Relaxed surfaces of CdHg2S3 (Imm2)

Miller indices refer to the conventional cell with roughly a = 4.2 Å, b = 12.5 Å, c = 5.9 Å. A slab's termination, or an adsorbate's site, needn't be the most stable one. Unless it was free, the lattice is the bulk crystal's, which may come from another functional.

A (010) slab (2 Cd, 4 Hg and 6 S atoms), relaxed in r2SCAN:
12
Lattice="4.1847 0 0 0 5.9042 0 0 0 24.8229" pbc="T T F"
S 2.092 4.439 7.049
Hg 0 5.566 7.73
Cd 2.092 3.01 9.134
S 0 1.586 9.354
S 2.092 4.499 11.268
Hg 0 0.085 11.498
Hg 2.092 3.037 13.324
S 0 1.547 13.555
S 2.092 4.538 15.469
Cd 0 0.058 15.689
Hg 2.092 2.614 17.093
S 0 1.487 17.774

A (001) slab (10 Cd, 20 Hg and 30 S atoms), relaxed in r2SCAN with the first 30 atoms held:
60
Lattice="8.3695 0 0 4.1847 12.5368 0 0 0 29.1502" pbc="T T F"
S 2.092 0 11.649
S 6.277 0 11.649
S 2.092 4.193 11.617
S 6.277 4.193 11.617
S 6.277 8.344 11.617
S 10.462 8.344 11.617
Cd 0 0 13.094
Cd 4.185 0 13.094
Hg 4.185 4.181 13.104
Hg 8.369 4.181 13.104
Hg 4.185 8.356 13.104
Hg 8.369 8.356 13.104
S 4.185 2.076 14.569
S 8.369 2.076 14.569
S 4.185 6.268 14.601
S 8.369 6.268 14.601
S 4.185 10.461 14.569
S 8.369 10.461 14.569
Cd 2.092 6.268 16.046
Cd 6.277 6.268 16.046
Hg 2.092 2.087 16.056
Hg 6.277 2.087 16.056
Hg 6.277 10.45 16.056
Hg 10.462 10.45 16.056
S 2.092 4.193 17.521
S 6.277 4.193 17.521
S 6.277 8.344 17.521
S 10.462 8.344 17.521
S 2.092 0 17.553
S 6.277 0 17.553
Cd 0 0 8.394
Hg 4.184 4.149 8.411
Hg 8.37 8.388 8.411
S 4.185 1.827 8.59
S 8.37 2.332 8.594
S 8.37 6.071 8.62
S 4.184 6.466 8.62
S 4.184 10.204 8.594
S 8.369 10.71 8.59
Hg 2.082 2.085 10.129
Hg 6.289 2.085 10.129
Cd 2.092 6.268 10.124
Cd 6.277 6.268 10.124
Hg 6.265 10.451 10.129
Hg 10.472 10.452 10.129
Cd 0 0 19.016
Cd 4.185 0 19.016
Hg 4.183 4.193 19.034
Hg 8.371 4.193 19.034
Hg 4.183 8.344 19.034
Hg 8.371 8.344 19.034
S 4.411 2.074 20.549
S 8.142 2.074 20.549
S 4.412 10.463 20.549
S 8.143 10.463 20.549
S 3.944 6.268 20.573
S 8.61 6.268 20.573
Hg 2.092 2.073 20.746
Hg 10.462 10.464 20.746
Cd 6.277 6.268 20.762

A (130) slab (10 Cd, 20 Hg and 30 S atoms), relaxed in r2SCAN:
60
Lattice="5.9042 0 0 0 17.742 0 0 0 29.1681" pbc="T T F"
Cd 0.013 2.964 8.422
Hg 0.006 8.876 8.396
Hg 5.882 14.786 8.39
S 4.287 1.297 8.618
S 1.655 4.624 8.595
S 4.257 7.249 8.59
S 1.662 10.502 8.599
S 4.253 13.132 8.58
S 1.61 16.434 8.598
Hg 2.958 2.955 10.109
Hg 5.902 5.917 10.125
Cd 2.953 8.867 10.132
Hg 0.007 11.829 10.123
Hg 2.94 14.785 10.119
Cd 5.891 17.729 10.148
S 1.445 1.491 11.61
S 4.434 4.427 11.632
S 1.486 7.409 11.625
S 4.437 10.322 11.616
S 1.455 13.326 11.641
S 4.453 16.235 11.632
Hg 2.946 0 13.063
Hg 5.901 2.957 13.148
Cd 2.945 5.912 13.07
Hg 0.009 8.868 13.138
Hg 2.958 11.819 13.073
Cd 5.894 14.776 13.137
S 4.413 1.459 14.594
S 1.499 4.454 14.58
S 4.422 7.355 14.57
S 1.47 10.375 14.599
S 4.451 13.276 14.588
S 1.461 16.271 14.574
Cd 2.942 2.954 16.032
Hg 2.961 8.862 16.03
Hg 2.948 14.773 16.02
Hg 0.006 5.911 16.095
Cd 5.897 11.818 16.098
Hg 5.898 17.73 16.105
S 1.501 1.495 17.536
S 4.407 4.404 17.527
S 4.438 10.321 17.543
S 1.482 13.302 17.536
S 1.485 7.408 17.552
S 4.397 16.239 17.558
Cd 2.939 0.001 19.02
Hg 5.892 2.945 19.049
Hg 2.959 5.901 19.045
Cd 0.001 8.863 19.036
Hg 2.95 11.812 19.043
Hg 0.005 14.775 19.059
S 1.335 16.432 20.55
S 4.562 1.296 20.57
S 1.301 4.598 20.588
S 4.614 7.228 20.569
S 1.305 10.481 20.578
S 4.607 13.106 20.573
Cd 2.965 14.766 20.746
Hg 2.93 2.944 20.778
Hg 2.958 8.853 20.772

A (100) slab (5 Cd, 10 Hg and 15 S atoms), relaxed in r2SCAN:
30
Lattice="5.9042 0 0 0 12.5368 0 0 0 22.7495" pbc="T T F"
S 1.447 2.074 7.016
S 1.447 10.463 7.016
S 1.508 6.268 7.08
Cd 0.27 0 7.669
Hg 0.334 4.188 7.687
Hg 0.334 8.349 7.687
Hg 2.798 2.085 9.151
Cd 2.86 6.268 9.23
Hg 2.798 10.451 9.151
S 4.324 0 9.315
S 4.311 4.173 9.305
S 4.311 8.363 9.305
Cd 5.812 0 11.375
S 1.423 2.061 11.375
Hg 5.844 4.155 11.375
S 1.428 6.268 11.375
Hg 5.844 8.382 11.375
S 1.423 10.476 11.375
S 4.324 0 13.434
S 4.311 4.173 13.444
S 4.311 8.363 13.444
Cd 2.86 6.268 13.519
Hg 2.798 2.085 13.599
Hg 2.798 10.451 13.599
Cd 0.27 0 15.08
Hg 0.334 4.188 15.063
Hg 0.334 8.349 15.063
S 1.447 2.074 15.733
S 1.508 6.268 15.67
S 1.447 10.463 15.733
